Relaxed point defects in Ag2InAlTe2Se2 (C2)

Each is one defect in a periodic cell, named by the atoms that it adds and removes. Nearby atoms may have rearranged, and its site needn't be the most stable one. Unless it was free, the lattice is the bulk crystal's, which may come from another functional.

One Se vacancy (Ag12Al6In6Se11Te12, charge +2), loosely relaxed in r2SCAN+rVV10:
47
Lattice="-8.9596 5.8969 -4.41 -8.9596 -5.8969 -4.41 -8.6199 0 8.821" pbc="T T T"
Se -15.799 -1.38 -4.69
Se -11.218 4.545 -4.493
Se -11.219 -1.296 -4.433
In -17.92 0.12 -4.417
Ag -13.594 -0.056 -4.303
Ag -8.986 -5.806 -4.205
Al -11.01 -3.134 -3.012
Ag -15.383 -2.599 -2.371
Ag -6.352 -2.628 -2.443
Al -6.755 3.246 -2.317
Al -15.516 3.284 -2.296
Te -13.162 -4.208 -2.156
Te -17.633 1.746 -2.207
Te -13.436 1.699 -2.211
Te -8.875 1.683 -2.166
Te -4.556 1.846 -2.207
Ag -11.14 3.227 -2.185
Te -8.809 -3.976 -2.145
Se -20.032 -1.323 -0.24
Se -15.554 4.453 -0.197
Se -6.52 -1.467 0.02
Ag -17.815 0.055 0.004
In -4.441 0.098 -0.046
In -22.196 0.156 -0.045
Se -15.586 -1.4 0.07
Ag -8.199 0.432 0.13
Se -11.089 4.532 0.126
Ag -13.356 5.863 0.061
In -14.187 0.732 0.243
Ag -19.737 -2.633 2.043
Te -13.285 -4.087 2.091
Al -15.456 -2.645 2.138
Te -17.662 1.777 2.15
Ag -15.187 3.007 2.175
Al -10.961 3.298 2.164
Te -17.522 -4.218 2.317
Te -21.835 1.613 2.304
Te -8.796 1.843 2.308
Al -19.794 3.269 2.3
Te -12.876 1.53 2.45
Ag -10.966 -2.971 2.914
Se -15.507 -1.367 4.147
In -17.615 0.133 4.384
In -8.701 0.101 4.474
Se -15.38 4.522 4.462
Ag -13.337 -0.086 4.723
Se -10.946 -1.224 4.778

One Se vacancy (Ag12Al6In6Se11Te12, charge -2), relaxed in r2SCAN+rVV10:
47
Lattice="-8.9596 5.8969 -4.41 -8.9596 -5.8969 -4.41 -8.6199 0 8.821" pbc="T T T"
Te -13.385 1.731 -6.588
Se -15.747 -1.3 -4.577
Se -11.168 -1.354 -4.474
Se -11.24 4.499 -4.511
In -17.903 0.215 -4.433
Ag -8.999 -5.833 -4.292
Ag -13.382 0.126 -4.317
Ag -6.815 -2.781 -2.356
Te -13.351 -4.083 -2.253
Te -4.666 1.743 -2.256
Te -9.265 -4.007 -2.222
Al -11.377 -2.251 -2.2
Te -17.797 1.838 -2.166
Al -15.477 3.119 -2.21
Ag -11.408 3.1 -2.203
Al -6.8 3.26 -2.157
Te -8.956 1.689 -2.147
Ag -15.593 -2.433 -1.957
Te -13.561 1.454 -1.966
Se -19.913 -1.293 -0.253
Se -15.541 4.502 -0.215
Ag -13.275 -5.84 -0.091
Ag -17.463 -0.03 -0.129
In -22.14 0.075 0
In -4.453 0.087 0.008
Se -6.528 -1.549 0.102
Ag -8.31 0.283 0.109
Se -11.038 4.529 0.114
Se -15.11 -1.18 0.309
In -12.1 -1.006 0.283
Te -13.063 1.614 1.913
Ag -19.869 -2.699 2.009
Te -17.711 1.753 2.09
Te -13.304 -4.184 2.164
Al -15.423 -2.611 2.158
Te -8.884 1.85 2.243
Ag -15.292 3.186 2.21
Al -11.127 3.246 2.176
Te -17.54 -4.178 2.267
Al -19.852 3.249 2.256
Ag -11.113 -2.426 2.365
Se -15.439 -1.342 4.219
Ag -13.229 0.229 4.248
In -17.623 0.118 4.352
In -8.705 0.107 4.412
Se -15.387 4.509 4.598
Se -10.956 -1.222 4.741

One Se vacancy (Ag12Al6In6Se11Te12, charge -1, atomic moments summing to 0.5 μB), relaxed in r2SCAN+rVV10:
47
Lattice="-8.9596 5.8969 -4.41 -8.9596 -5.8969 -4.41 -8.6199 0 8.821" pbc="T T T"
Ag -17.905 0.037 -8.74
Te -13.369 1.735 -6.577
Se -15.721 -1.287 -4.578
Se -11.206 4.504 -4.523
Se -11.163 -1.353 -4.369
In -8.99 0.121 -4.424
In -17.885 0.202 -4.404
Ag -13.384 0.118 -4.325
Ag -6.775 -2.739 -2.323
Te -4.642 1.751 -2.26
Te -13.362 -4.117 -2.207
Te -9.195 -4.043 -2.221
Al -11.322 -2.424 -2.195
Te -17.823 1.921 -2.209
Al -15.455 3.107 -2.155
Ag -11.374 3.116 -2.218
Al -6.77 3.274 -2.166
Te -8.924 1.71 -2.126
Ag -15.593 -2.428 -2.033
Te -13.506 1.436 -1.962
Se -19.946 -1.322 -0.257
Se -15.523 4.489 -0.172
Ag -17.62 0.071 -0.143
In -22.119 0.126 -0.01
In -4.397 0.108 -0.007
Se -6.432 -1.565 0.148
Ag -8.176 0.296 0.088
Se -11.012 4.508 0.121
In -12.429 -0.832 0.152
Se -15.272 -1.171 0.271
Te -13.065 1.587 1.959
Te -13.363 -4.163 2.12
Ag -19.881 -2.643 2.066
Te -17.727 1.736 2.126
Al -15.488 -2.599 2.153
Te -8.869 1.806 2.231
Ag -15.319 3.144 2.217
Al -11.097 3.21 2.169
Al -19.846 3.26 2.236
Te -17.584 -4.171 2.276
Ag -11.222 -2.418 2.279
Se -15.442 -1.349 4.221
Ag -4.284 -0.002 4.339
Ag -13.222 0.186 4.284
In -8.692 0.105 4.429
Se -15.332 4.514 4.58
Se -10.939 -1.248 4.684

One Te vacancy (Ag12Al6In6Se12Te11, charge +2), relaxed in r2SCAN+rVV10:
47
Lattice="-8.9596 5.8969 -4.41 -8.9596 -5.8969 -4.41 -8.6199 0 8.821" pbc="T T T"
Te -13.311 1.617 -6.395
Se -15.43 -1.385 -4.59
Se -11.233 4.542 -4.582
Se -10.876 -1.591 -4.407
Ag -13.015 -0.171 -4.171
In -17.619 -0.355 -3.795
Ag -6.157 -2.288 -2.289
Al -11.78 -2.088 -2.316
Te -17.803 1.928 -2.336
Ag -11.174 3.219 -2.279
Al -15.534 3.27 -2.257
Ag -15.608 -2.652 -2.193
Te -13.462 1.695 -2.214
Al -6.701 3.191 -2.194
Te -13.247 -4.182 -2.067
Te -8.865 1.739 -2.138
Se -19.899 -1.265 -0.285
Se -11.175 -1.219 -0.22
Ag -17.625 0.141 -0.222
Se -15.524 4.529 -0.21
Ag -8.779 0.013 0.012
In -4.387 0.209 0.01
Se -6.536 -1.321 0.137
In -22.047 0.199 0.057
Se -10.962 4.452 0.136
Ag -13.219 5.795 0.102
Se -15.464 -1.337 0.163
In -13.36 0.233 0.152
Ag -19.939 -2.699 1.889
Te -17.721 1.736 2.075
Te -13.372 -4.186 2.161
Al -15.479 -2.664 2.179
Ag -11.23 -2.5 2.194
Te -8.942 1.704 2.164
Al -19.863 3.22 2.225
Al -11.086 3.196 2.211
Te -17.628 -4.143 2.283
Ag -15.543 3.408 2.289
Te -13.26 1.785 2.405
Ag -17.446 5.472 3.873
Se -15.489 -1.409 4.227
Ag -13.161 -0.167 4.421
In -8.712 0.134 4.446
In -17.531 0.224 4.381
Se -10.861 -1.391 4.592
Se -15.218 4.583 4.69
Te -13.22 1.669 6.508

One Te vacancy (Ag12Al6In6Se12Te11, charge -2), relaxed in r2SCAN+rVV10:
47
Lattice="-8.9596 5.8969 -4.41 -8.9596 -5.8969 -4.41 -8.6199 0 8.821" pbc="T T T"
Ag -17.882 0.32 -8.042
Te -13.569 1.962 -6.602
In -17.752 0.183 -5.271
Se -11.128 4.591 -4.563
Se -15.594 -1.448 -4.549
Ag -13.492 0.164 -4.486
Se -11.214 -1.182 -4.336
Te -17.582 1.579 -2.587
Ag -8.246 -3.017 -2.426
Al -10.674 -2.481 -2.312
Al -15.584 3.224 -2.25
Te -12.883 -4.114 -2.157
Ag -15.316 -2.751 -2.184
Te -8.733 1.717 -2.185
Te -13.395 1.775 -2.203
Al -6.561 3.234 -2.17
Ag -11.038 3.287 -2.115
Se -11.124 -1.308 -0.188
Ag -17.701 0.122 -0.225
Se -15.566 4.509 -0.193
Se -19.939 -1.37 -0.125
Ag -8.758 -0.041 0.022
Se -6.508 -1.441 0.102
In -13.279 0.136 0.053
In -4.39 0.107 0.086
In -22.065 0.191 0.077
Se -15.472 -1.374 0.191
Se -10.977 4.588 0.229
Te -13.265 -4.16 2.145
Ag -10.845 -2.724 2.135
Te -17.738 1.747 2.073
Al -15.431 -2.681 2.222
Te -8.824 1.742 2.224
Al -19.892 3.259 2.249
Al -10.98 3.277 2.207
Ag -19.747 -2.688 2.271
Te -13.135 1.729 2.345
Ag -15.423 3.306 2.291
Te -17.498 -4.315 2.475
Se -15.495 -1.522 4.324
Ag -13.234 -0.134 4.44
Ag -4.323 -0.011 4.371
In -17.572 0.129 4.352
In -8.754 0.118 4.503
Se -10.884 -1.421 4.556
Se -15.306 4.626 4.662
Te -13.108 1.654 6.562

One Te vacancy (Ag12Al6In6Se12Te11, charge +1, atomic moments summing to 0.6 μB), relaxed in r2SCAN+rVV10:
47
Lattice="-8.9596 5.8969 -4.41 -8.9596 -5.8969 -4.41 -8.6199 0 8.821" pbc="T T T"
Te -13.313 1.597 -6.396
Se -15.385 -1.319 -4.671
Se -11.22 4.499 -4.544
Se -10.834 -1.571 -4.424
Ag -13.015 -0.193 -4.161
In -17.529 -0.737 -3.192
Te -17.804 2.032 -2.583
Al -11.869 -2.004 -2.368
Al -15.564 3.28 -2.259
Ag -15.572 -2.7 -2.246
Ag -6.145 -2.279 -2.228
Te -13.451 1.736 -2.233
Al -6.631 3.219 -2.185
Ag -11.139 3.251 -2.151
Te -13.201 -4.185 -2.075
Te -8.817 1.77 -2.149
Ag -17.67 0.249 -0.406
Se -19.92 -1.268 -0.295
Se -11.211 -1.21 -0.254
Se -15.512 4.544 -0.208
Ag -8.799 0.018 -0.007
In -22.069 0.193 0.042
In -4.344 0.226 -0.009
In -13.392 0.233 0.112
Ag -13.239 5.825 0.125
Se -15.512 -1.321 0.163
Se -6.511 -1.258 0.156
Se -10.981 4.524 0.186
Ag -19.926 -2.671 1.901
Te -17.737 1.69 2.02
Te -13.358 -4.14 2.17
Al -15.481 -2.648 2.18
Ag -11.203 -2.463 2.208
Te -8.981 1.676 2.172
Al -11.142 3.199 2.172
Ag -15.565 3.373 2.242
Te -17.618 -4.152 2.266
Al -19.862 3.197 2.25
Te -13.283 1.736 2.399
Ag -17.454 5.465 3.87
Se -15.519 -1.451 4.262
Ag -13.201 -0.211 4.407
In -8.73 0.093 4.441
In -17.507 0.253 4.376
Se -10.887 -1.399 4.642
Se -15.212 4.546 4.634
Te -13.182 1.647 6.47

One Te vacancy (Ag12Al6In6Se12Te11, charge -1, atomic moments summing to 0.6 μB), loosely relaxed in r2SCAN+rVV10:
47
Lattice="-8.9596 5.8969 -4.41 -8.9596 -5.8969 -4.41 -8.6199 0 8.821" pbc="T T T"
Ag -17.881 0.236 -8.076
Te -13.545 1.944 -6.569
In -17.707 0.315 -5.173
Se -15.627 -1.386 -4.589
Se -11.14 4.603 -4.553
Ag -13.45 0.115 -4.488
Se -11.168 -1.232 -4.327
Ag -8.299 -3.168 -2.54
Te -17.575 1.605 -2.526
Al -10.814 -2.539 -2.311
Te -12.976 -4.108 -2.168
Ag -15.371 -2.662 -2.185
Te -13.39 1.744 -2.22
Te -8.758 1.723 -2.155
Al -15.554 3.244 -2.233
Al -6.594 3.243 -2.19
Ag -11.065 3.278 -2.155
Se -19.944 -1.36 -0.158
Se -11.063 -1.36 -0.192
Ag -17.684 0.088 -0.192
Se -15.548 4.516 -0.176
In -13.236 0.109 0.027
Ag -13.259 5.888 -0.021
Se -6.514 -1.451 0.103
Ag -8.739 -0.021 0.054
In -4.412 0.108 0.051
In -22.062 0.203 0.086
Se -15.439 -1.365 0.242
Se -10.922 4.638 0.15
Te -17.727 1.754 2.076
Te -13.275 -4.157 2.158
Ag -19.75 -2.69 2.226
Ag -10.864 -2.74 2.19
Te -8.811 1.76 2.226
Al -19.879 3.267 2.249
Al -10.942 3.319 2.157
Al -15.44 -2.688 2.27
Te -13.074 1.723 2.297
Ag -15.386 3.269 2.283
Te -17.511 -4.313 2.48
Se -15.535 -1.545 4.407
Ag -13.259 -0.116 4.428
In -17.565 0.171 4.364
In -8.744 0.12 4.501
Se -10.894 -1.395 4.57
Se -15.314 4.626 4.644
Te -13.129 1.678 6.551

One Al vacancy (Ag12Al5In6Se12Te12, charge -3), loosely relaxed in r2SCAN+rVV10:
47
Lattice="-8.9596 5.8969 -4.41 -8.9596 -5.8969 -4.41 -8.6199 0 8.821" pbc="T T T"
Te -13.362 1.763 -6.544
Se -15.594 -1.406 -4.584
In -17.7 0.183 -4.581
Se -11.278 4.594 -4.592
In -9.075 0.088 -4.462
Ag -13.204 -0.083 -4.431
Ag -8.967 -5.775 -4.163
Se -11.041 -1.462 -4.23
Ag -6.824 -2.831 -2.251
Te -12.982 -4.041 -2.221
Te -9.257 -3.975 -2.154
Ag -15.375 -2.826 -2.159
Te -17.683 1.663 -2.173
Te -13.432 1.69 -2.244
Te -8.792 1.681 -2.165
Te -4.561 1.692 -2.227
Al -15.567 3.197 -2.236
Ag -11.103 3.237 -2.213
Al -6.669 3.22 -2.202
Se -11.171 -1.505 -0.267
Ag -13.283 -5.8 -0.178
Se -19.983 -1.35 -0.186
Se -15.535 4.526 -0.222
Ag -17.663 -0.001 0.039
In -22.135 0.161 0.018
Se -6.665 -1.417 0.14
Ag -9.021 -0.087 0.077
In -13.12 0.055 0.05
Se -15.407 -1.352 0.184
In -4.559 0.169 0.176
Se -10.974 4.588 0.16
Te -13.292 -4.185 2.133
Ag -10.966 -2.531 2.115
Te -17.723 1.812 2.145
Te -8.863 1.782 2.145
Al -15.424 -2.656 2.198
Ag -19.865 -2.538 2.244
Al -19.858 3.309 2.221
Ag -15.413 3.326 2.21
Al -10.995 3.297 2.168
Te -17.563 -4.193 2.284
Te -13.132 1.786 2.254
Se -15.446 -1.363 4.211
Ag -13.178 0.009 4.409
In -8.711 0.155 4.406
Se -10.885 -1.343 4.56
Se -15.343 4.569 4.608

One Al vacancy (Ag12Al5In6Se12Te12, charge -2, atomic moments summing to 0.6 μB), relaxed in r2SCAN+rVV10:
47
Lattice="-8.9596 5.8969 -4.41 -8.9596 -5.8969 -4.41 -8.6199 0 8.821" pbc="T T T"
Ag -17.922 0.063 -8.63
Te -13.447 1.771 -6.546
Se -15.61 -1.368 -4.589
Se -11.266 4.554 -4.594
Ag -13.185 -0.076 -4.452
In -9.105 0.111 -4.473
In -17.78 0.158 -4.534
Se -11.047 -1.472 -4.235
Ag -6.901 -2.71 -2.26
Te -13.429 1.67 -2.25
Te -12.853 -4.044 -2.183
Te -9.362 -4.045 -2.22
Ag -15.299 -2.707 -2.168
Te -17.68 1.684 -2.178
Te -8.798 1.668 -2.159
Te -4.56 1.712 -2.217
Al -15.544 3.199 -2.239
Ag -11.106 3.204 -2.212
Al -6.688 3.218 -2.193
Se -11.153 -1.498 -0.252
Ag -13.287 -5.812 -0.166
Se -19.964 -1.338 -0.181
Se -15.523 4.523 -0.217
Ag -17.634 -0.004 0.02
In -22.137 0.146 0.015
Ag -9.026 -0.062 0.105
In -13.095 0.069 0.057
In -4.483 0.164 0.146
Se -15.373 -1.355 0.188
Se -6.644 -1.368 0.163
Se -11.005 4.55 0.167
Te -13.287 -4.186 2.137
Ag -10.969 -2.528 2.126
Te -17.749 1.81 2.121
Al -15.426 -2.678 2.201
Ag -19.859 -2.528 2.23
Te -8.792 1.801 2.167
Al -19.899 3.293 2.198
Ag -15.409 3.295 2.196
Al -10.966 3.279 2.196
Te -17.573 -4.194 2.283
Te -13.11 1.767 2.274
Se -15.48 -1.36 4.21
Ag -13.207 0.005 4.432
In -8.714 0.137 4.416
Se -10.907 -1.336 4.556
Se -15.344 4.547 4.601

One In vacancy (Ag12Al6In5Se12Te12, charge -3), relaxed in r2SCAN+rVV10:
47
Lattice="-8.9596 5.8969 -4.41 -8.9596 -5.8969 -4.41 -8.6199 0 8.821" pbc="T T T"
Te -13.377 1.753 -6.534
Se -15.651 -1.357 -4.599
Se -11.255 4.504 -4.617
Ag -8.976 -5.87 -4.411
Ag -13.271 -0.107 -4.401
In -17.797 0.138 -4.428
Se -10.934 -1.157 -4.087
Te -8.676 1.508 -2.556
Ag -6.67 -2.561 -2.475
Al -11.187 -2.573 -2.269
Te -13.372 1.781 -2.277
Al -15.517 3.275 -2.255
Te -13.267 -4.21 -2.156
Te -9.03 -4.113 -2.241
Ag -15.556 -2.638 -2.203
Ag -10.853 3.072 -2.22
Al -6.801 3.166 -2.188
Te -17.622 1.693 -2.127
Se -11.137 -1.356 -0.158
Ag -8.868 0.202 -0.199
Se -15.567 4.499 -0.185
Se -19.946 -1.374 -0.141
In -4.424 0.123 -0.055
In -13.272 0.169 0.01
Ag -13.262 5.832 0.008
Se -6.618 -1.35 0.118
In -22.118 0.115 0.065
Se -10.976 4.489 0.136
Se -15.417 -1.351 0.168
Ag -17.671 0.145 0.21
Te -8.913 1.711 2.125
Al -19.755 3.192 2.147
Te -13.276 -4.219 2.156
Te -17.529 -4.096 2.241
Ag -10.967 -2.655 2.197
Ag -15.623 3.146 2.227
Al -11.018 3.273 2.224
Al -15.336 -2.58 2.288
Te -13.17 1.774 2.283
Ag -19.85 -2.517 2.544
Te -17.837 1.592 2.481
Se -15.556 -1.204 4.131
In -8.735 0.15 4.442
Ag -13.246 -0.072 4.466
Se -10.908 -1.328 4.555
Se -15.322 4.536 4.597
Te -13.144 1.806 6.559

One In vacancy (Ag12Al6In5Se12Te12, charge -2, atomic moments summing to 0.6 μB), relaxed in r2SCAN+rVV10:
47
Lattice="-8.9596 5.8969 -4.41 -8.9596 -5.8969 -4.41 -8.6199 0 8.821" pbc="T T T"
Te -13.34 1.738 -6.513
Se -15.699 -1.403 -4.63
Se -11.259 4.559 -4.551
Ag -8.971 -5.824 -4.401
Ag -13.33 -0.148 -4.389
In -17.806 0.15 -4.407
Se -10.97 -1.161 -4.12
Te -8.747 1.537 -2.695
Ag -6.638 -2.582 -2.492
Al -11.181 -2.572 -2.292
Te -13.404 1.767 -2.296
Al -6.8 3.197 -2.272
Al -15.54 3.274 -2.254
Te -13.26 -4.202 -2.152
Te -9.011 -4.093 -2.218
Ag -15.54 -2.634 -2.195
Ag -10.911 3.086 -2.184
Te -17.643 1.684 -2.067
Ag -8.905 0.129 -0.265
Se -11.152 -1.352 -0.182
Se -15.561 4.511 -0.187
Se -19.935 -1.391 -0.129
In -22.076 0.141 0.05
In -4.462 0.146 -0.044
In -13.284 0.184 0.005
Ag -13.259 5.836 0.002
Se -6.629 -1.366 0.095
Se -10.981 4.495 0.139
Se -15.426 -1.335 0.175
Ag -17.693 0.109 0.298
Te -13.278 -4.206 2.142
Te -8.887 1.697 2.074
Te -17.541 -4.09 2.228
Ag -10.98 -2.646 2.19
Ag -15.506 3.209 2.183
Al -10.988 3.268 2.217
Al -15.343 -2.581 2.285
Te -13.12 1.742 2.307
Al -19.761 3.221 2.264
Ag -19.888 -2.577 2.557
Te -17.725 1.658 2.607
Se -15.548 -1.209 4.131
In -8.735 0.161 4.426
Ag -13.208 -0.145 4.46
Se -10.86 -1.387 4.612
Se -15.307 4.588 4.558
Te -13.186 1.774 6.529

One interstitial Se atom (Ag12Al6In6Se13Te12, charge -2), loosely relaxed in r2SCAN+rVV10:
49
Lattice="-8.9596 5.8969 -4.41 -8.9596 -5.8969 -4.41 -8.6199 0 8.821" pbc="T T T"
In -17.834 0.011 -4.684
Se -15.593 -1.404 -4.498
Ag -13.46 0.101 -4.362
In -9.165 0.175 -4.44
Se -11.266 -1.378 -4.349
Ag -8.435 -5.264 -4.093
Ag -6.297 -2.221 -2.465
Se -9.336 4.593 -2.517
Ag -15.325 -2.801 -2.251
Al -11.11 -2.608 -2.293
Te -17.56 1.596 -2.288
Te -4.825 1.946 -2.279
Te -13.057 -4.355 -2.197
Te -13.302 1.826 -2.223
Al -15.502 3.222 -2.23
Al -7.176 3.468 -2.245
Te -8.753 -3.523 -1.972
Te -8.533 1.114 -1.971
Ag -10.819 2.695 -1.471
Se -2.382 -1.186 -0.58
Se -11.328 -1.357 -0.251
In -4.485 0.184 -0.189
Se -15.618 4.437 -0.16
In -21.952 0.101 -0.103
Se -19.819 -1.395 -0.023
Se -15.472 -1.4 0.046
Ag -17.634 0.119 0.026
In -13.388 0.201 0.03
Ag -13.404 5.843 0.075
Se -6.577 -1.349 0.211
Ag -9.023 -0.324 0.463
Se -11.132 4.541 0.503
Ag -10.766 -2.655 1.994
Al -19.979 3.318 2
Te -13.22 -4.083 2.108
Al -15.418 -2.665 2.088
Ag -19.917 -2.831 2.222
Te -21.996 1.692 2.164
Te -8.828 1.741 2.247
Te -17.793 1.843 2.161
Ag -15.361 3.207 2.238
Te -17.536 -4.207 2.282
Te -13.113 1.609 2.395
Al -11.01 3.191 2.399
Se -15.554 -1.237 3.98
Se -10.983 -1.386 4.324
Se -15.149 4.633 4.448
In -8.796 0.06 4.462
Ag -13.26 -0.071 4.714

One interstitial Se atom (Ag12Al6In6Se13Te12, charge -1, atomic moments summing to 0.7 μB), relaxed in r2SCAN+rVV10:
49
Lattice="-8.9596 5.8969 -4.41 -8.9596 -5.8969 -4.41 -8.6199 0 8.821" pbc="T T T"
In -17.776 0.011 -4.566
Se -15.528 -1.387 -4.471
Ag -13.391 0.108 -4.374
In -9.123 0.166 -4.438
Se -11.226 -1.381 -4.343
Ag -8.628 -5.493 -4.238
Ag -6.397 -2.367 -2.42
Se -9.222 4.548 -2.446
Al -11.141 -2.628 -2.299
Te -4.801 1.901 -2.296
Te -13.103 -4.347 -2.193
Ag -15.344 -2.775 -2.211
Te -17.588 1.636 -2.241
Te -13.33 1.822 -2.236
Al -15.522 3.237 -2.246
Al -7.024 3.459 -2.22
Te -8.825 -3.722 -2.097
Te -8.652 1.247 -1.963
Ag -10.908 2.823 -1.505
Se -2.388 -1.222 -0.475
Se -11.289 -1.376 -0.261
In -4.504 0.172 -0.17
Se -15.604 4.456 -0.178
Se -19.852 -1.384 -0.052
In -21.97 0.139 -0.097
In -13.362 0.178 0.008
Se -15.474 -1.374 0.077
Se -6.602 -1.382 0.149
Ag -17.657 0.102 0.053
Ag -8.989 -0.28 0.393
Se -11.131 4.602 0.488
Ag -10.811 -2.635 2.029
Al -19.935 3.335 2.044
Te -13.239 -4.058 2.118
Al -15.418 -2.63 2.123
Ag -19.942 -2.774 2.208
Te -21.958 1.704 2.177
Te -17.762 1.846 2.174
Te -8.825 1.751 2.219
Ag -15.33 3.189 2.196
Te -17.555 -4.158 2.253
Te -13.088 1.608 2.357
Al -11.003 3.201 2.368
Se -15.528 -1.252 4.06
Se -10.943 -1.367 4.375
In -8.764 0.088 4.441
Se -15.145 4.607 4.43
Ag -4.463 -0.007 4.499
Ag -13.221 -0.068 4.649

One interstitial Te atom (Ag12Al6In6Se12Te13, charge -2), loosely relaxed in r2SCAN+rVV10:
49
Lattice="-8.9596 5.8969 -4.41 -8.9596 -5.8969 -4.41 -8.6199 0 8.821" pbc="T T T"
Te -13.546 1.833 -6.441
Se -15.514 -1.475 -4.811
Se -11.183 4.586 -4.495
Ag -13.302 -0.017 -4.378
In -8.982 0.084 -4.38
Se -11.098 -1.466 -4.326
In -17.696 -0.19 -3.923
Al -6.686 3.219 -2.415
Al -11.169 -2.782 -2.306
Te -8.844 1.725 -2.155
Te -17.728 2.093 -2.237
Ag -11.193 3.267 -2.153
Te -13.458 -4.039 -2.135
Ag -7.103 -2.696 -2.089
Te -13.399 1.593 -2.113
Te -9.178 -4.436 -2.047
Al -15.428 3.233 -2.049
Te -17.247 -1.836 -1.5
Ag -8.407 -0.479 -0.533
Se -10.955 -1.456 -0.358
Se -20.222 -1.055 -0.074
Se -15.433 4.578 -0.074
Ag -13.19 -5.77 0.005
In -4.344 0.225 0.049
Ag -17.819 0.412 -0.022
In -22.375 0.252 0.113
Se -11.079 4.523 0.197
Se -6.221 -1.556 0.253
In -12.867 0.203 0.275
Se -15.149 -0.842 0.691
Ag -7.07 2.246 1.164
Te -9.414 0.804 1.804
Ag -19.893 -2.565 2.023
Te -17.509 -3.995 2.104
Te -13.3 -4.075 2.22
Ag -11.142 -2.345 2.241
Ag -15.408 3.216 2.217
Al -15.322 -2.475 2.325
Te -17.793 1.794 2.277
Al -19.958 3.257 2.337
Al -10.739 3.364 2.347
Te -12.996 1.955 2.421
Ag -17.67 -5.608 4.306
Ag -13.093 -0.065 4.314
In -8.655 0.15 4.345
Se -15.43 -1.382 4.46
Se -15.531 4.606 4.476
Se -10.833 -1.358 4.751
Te -13.17 1.68 6.494

One interstitial Te atom (Ag12Al6In6Se12Te13, charge -1, atomic moments summing to 0.7 μB), relaxed in r2SCAN+rVV10:
49
Lattice="-8.9596 5.8969 -4.41 -8.9596 -5.8969 -4.41 -8.6199 0 8.821" pbc="T T T"
Te -13.534 1.852 -6.454
Se -15.511 -1.43 -4.835
Se -11.181 4.598 -4.51
Ag -13.27 -0.019 -4.423
In -8.975 0.099 -4.397
Se -11.082 -1.455 -4.268
In -17.707 -0.16 -4.037
Al -6.688 3.234 -2.43
Al -11.157 -2.742 -2.229
Te -13.399 1.612 -2.171
Te -8.854 1.755 -2.184
Te -17.694 1.939 -2.16
Ag -11.195 3.28 -2.161
Te -13.425 -4.044 -2.113
Ag -7.075 -2.661 -2.082
Al -15.444 3.224 -2.065
Te -9.156 -4.394 -2.049
Te -17.23 -1.975 -1.476
Ag -8.442 -0.428 -0.549
Se -10.99 -1.427 -0.254
Se -15.449 4.557 -0.087
Ag -13.214 -5.795 0.01
Se -20.213 -1.1 -0.047
In -4.34 0.217 0.063
In -22.348 0.287 0.098
Ag -17.85 0.263 0.057
In -12.951 0.238 0.203
Se -11.073 4.532 0.203
Se -6.266 -1.529 0.257
Se -15.257 -0.776 0.727
Ag -6.96 2.29 1.085
Te -9.301 0.939 1.793
Te -17.537 -4.022 2.129
Ag -19.913 -2.582 2.102
Te -13.328 -4.072 2.187
Ag -15.384 3.199 2.2
Al -15.374 -2.488 2.318
Ag -11.083 -2.475 2.255
Te -17.798 1.824 2.268
Al -19.957 3.284 2.31
Al -10.782 3.395 2.345
Te -12.984 1.912 2.418
Ag -17.634 -5.639 4.34
Se -15.44 -1.384 4.449
Ag -13.118 -0.068 4.351
In -8.663 0.138 4.36
Se -15.479 4.608 4.448
Se -10.845 -1.356 4.692
Te -13.19 1.679 6.51

One interstitial Al atom (Ag12Al7In6Se12Te12, charge +3), relaxed in r2SCAN+rVV10:
49
Lattice="-8.9596 5.8969 -4.41 -8.9596 -5.8969 -4.41 -8.6199 0 8.821" pbc="T T T"
Te -13.49 1.754 -6.51
Se -11.27 4.653 -4.675
Se -15.851 -1.513 -4.605
Ag -12.886 0.163 -4.419
In -17.81 0.387 -4.391
Se -11.059 -1.579 -4.333
Ag -11.262 3.227 -2.5
Te -8.868 1.78 -2.382
Al -6.665 3.272 -2.4
Te -9.003 -4.152 -2.324
Te -13.492 1.701 -2.278
Al -15.58 3.259 -2.266
Te -13.227 -4.117 -2.163
Al -11.091 -2.615 -2.163
Ag -6.783 -2.562 -2.031
Te -17.697 1.747 -2.048
Ag -15.515 -2.67 -1.932
Se -11.041 -1.221 -0.22
Se -19.939 -1.205 -0.124
Se -15.452 4.344 -0.13
In -22.116 0.231 0.016
In -13.231 0.203 0.038
In -4.462 0.211 -0.017
Ag -8.856 0.295 0.016
Al -8.818 2.948 0.054
Se -6.67 -1.201 0.22
Ag -17.618 0.066 0.151
Se -10.799 4.36 0.183
Se -15.384 -1.264 0.262
Ag -19.966 -2.707 2.026
Ag -10.981 -2.606 2.021
Te -13.216 -4.202 2.084
Te -17.578 -4.105 2.172
Al -15.346 -2.709 2.176
Al -19.945 3.209 2.241
Te -13.124 1.705 2.348
Te -17.747 1.784 2.272
Ag -15.394 3.208 2.331
Te -8.91 1.755 2.428
Al -11.08 3.284 2.396
In -17.542 -0.151 4.214
Ag -17.609 -5.823 4.312
Se -15.35 -1.504 4.261
Ag -4.499 0.072 4.331
Ag -13.064 -0.155 4.4
Se -10.858 -1.519 4.546
Se -15.337 4.677 4.521
In -8.636 -0.2 4.708
Te -13.263 1.676 6.463
